Relaxed crystal structures

NdBi2 (Cmce), relaxed in r2SCAN+rVV10:
{"group": "Cmce", "cell": {"a": 6.457, "b": 6.328, "c": 18.55}, "sites": [["Nd", "8f", 0, 0.1445, 0.1082], ["Bi", "8e", 0.25, 0.3736, 0.25], ["Bi", "8f", 0, 0.14, 0.4337]]}

AcBi2 (Cmce), relaxed in r2SCAN+rVV10:
{"group": "Cmce", "cell": {"a": 6.67, "b": 6.569, "c": 19.523}, "sites": [["Ac", "8f", 0, 0.1368, 0.1078], ["Bi", "8e", 0.25, 0.3681, 0.25], ["Bi", "8f", 0, 0.1316, 0.4366]]}

AcBi2 (Cmcm), relaxed in r2SCAN+rVV10:
{"group": "Cmcm", "cell": {"a": 4.753, "b": 18.331, "c": 4.741}, "sites": [["Ac", "4c", 0, 0.1047, 0.25], ["Bi", "4c", 0, 0.7502, 0.25], ["Bi", "4c", 0, 0.4349, 0.25]]}

AcBi2 (C2/m), relaxed in r2SCAN+rVV10:
{"group": "C2/m", "cell": {"a": 18.505, "b": 4.685, "c": 4.813, "beta": 93.95}, "sites": [["Ac", "4i", 0.1047, 0, 0.2312], ["Bi", "4i", 0.7509, 0, 0.2452], ["Bi", "4i", 0.4349, 0, 0.2897]]}

AcBi2 (P21/c), relaxed in r2SCAN+rVV10:
{"group": "P2_1/n", "cell": {"a": 4.727, "b": 7.877, "c": 11.532, "beta": 94.76}, "sites": [["Ac", "4e", 0.7648, 0.1848, 0.3659], ["Bi", "4e", 0.7971, 0.1236, 0.0563], ["Bi", "4e", 0.2245, 0.3685, 0.1836]]}

LaBi2 (P21/c), relaxed in r2SCAN+rVV10:
{"group": "P2_1/n", "cell": {"a": 4.606, "b": 7.644, "c": 11.244, "beta": 94.03}, "sites": [["La", "4e", 0.7621, 0.187, 0.3656], ["Bi", "4e", 0.7881, 0.1275, 0.0571], ["Bi", "4e", 0.2286, 0.3759, 0.1886]]}

PrBi2 (P21/c), relaxed in r2SCAN+rVV10:
{"group": "P2_1/n", "cell": {"a": 4.528, "b": 7.684, "c": 11.108, "beta": 93.91}, "sites": [["Pr", "4e", 0.7599, 0.1952, 0.362], ["Bi", "4e", 0.7832, 0.1279, 0.0559], ["Bi", "4e", 0.2298, 0.3826, 0.1837]]}

AcBi2 (C2/m), relaxed in r2SCAN+rVV10:
{"group": "C2/m", "cell": {"a": 6.574, "b": 6.68, "c": 9.889, "beta": 100.06}, "sites": [["Ac", "4i", 0.1932, 0, 0.2164], ["Bi", "4h", 0, 0.2459, 0.5], ["Bi", "4i", 0.6641, 0, 0.1272]]}

AcSb2 (C2/m), relaxed in r2SCAN+rVV10:
{"group": "C2/m", "cell": {"a": 18.565, "b": 4.536, "c": 4.65, "beta": 94.27}, "sites": [["Ac", "4i", 0.1076, 0, 0.2266], ["Sb", "4i", 0.7509, 0, 0.2425], ["Sb", "4i", 0.4399, 0, 0.2968]]}

AcBi2 (P-1), relaxed in r2SCAN+rVV10:
{"group": "P-1", "cell": {"a": 4.701, "b": 4.684, "c": 9.868, "alpha": 97.28, "beta": 96.73, "gamma": 91.11}, "sites": [["Ac", "2i", 0.1987, 0.1868, 0.2163], ["Bi", "2i", 0.7577, 0.2533, 0.5001], ["Bi", "2i", 0.6703, 0.6578, 0.1276]]}

LaBi2 (Cmce), relaxed in r2SCAN:
{"group": "Cmce", "cell": {"a": 6.556, "b": 6.451, "c": 19.071}, "sites": [["La", "8f", 0, 0.1394, 0.1077], ["Bi", "8e", 0.25, 0.368, 0.25], ["Bi", "8f", 0, 0.1328, 0.4344]]}

LaBi2 (C2/m), relaxed in r2SCAN:
{"group": "C2/m", "cell": {"a": 18.093, "b": 4.612, "c": 4.712, "beta": 93.58}, "sites": [["La", "4i", 0.1042, 0, 0.2336], ["Bi", "4i", 0.2492, 0, 0.7531], ["Bi", "4i", 0.4329, 0, 0.286]]}

LaBi2 (Cmce), relaxed in r2SCAN+rVV10:
{"group": "Cmce", "cell": {"a": 6.525, "b": 6.425, "c": 18.863}, "sites": [["La", "8f", 0, 0.1393, 0.1075], ["Bi", "8e", 0.25, 0.3687, 0.25], ["Bi", "8f", 0, 0.1339, 0.434]]}
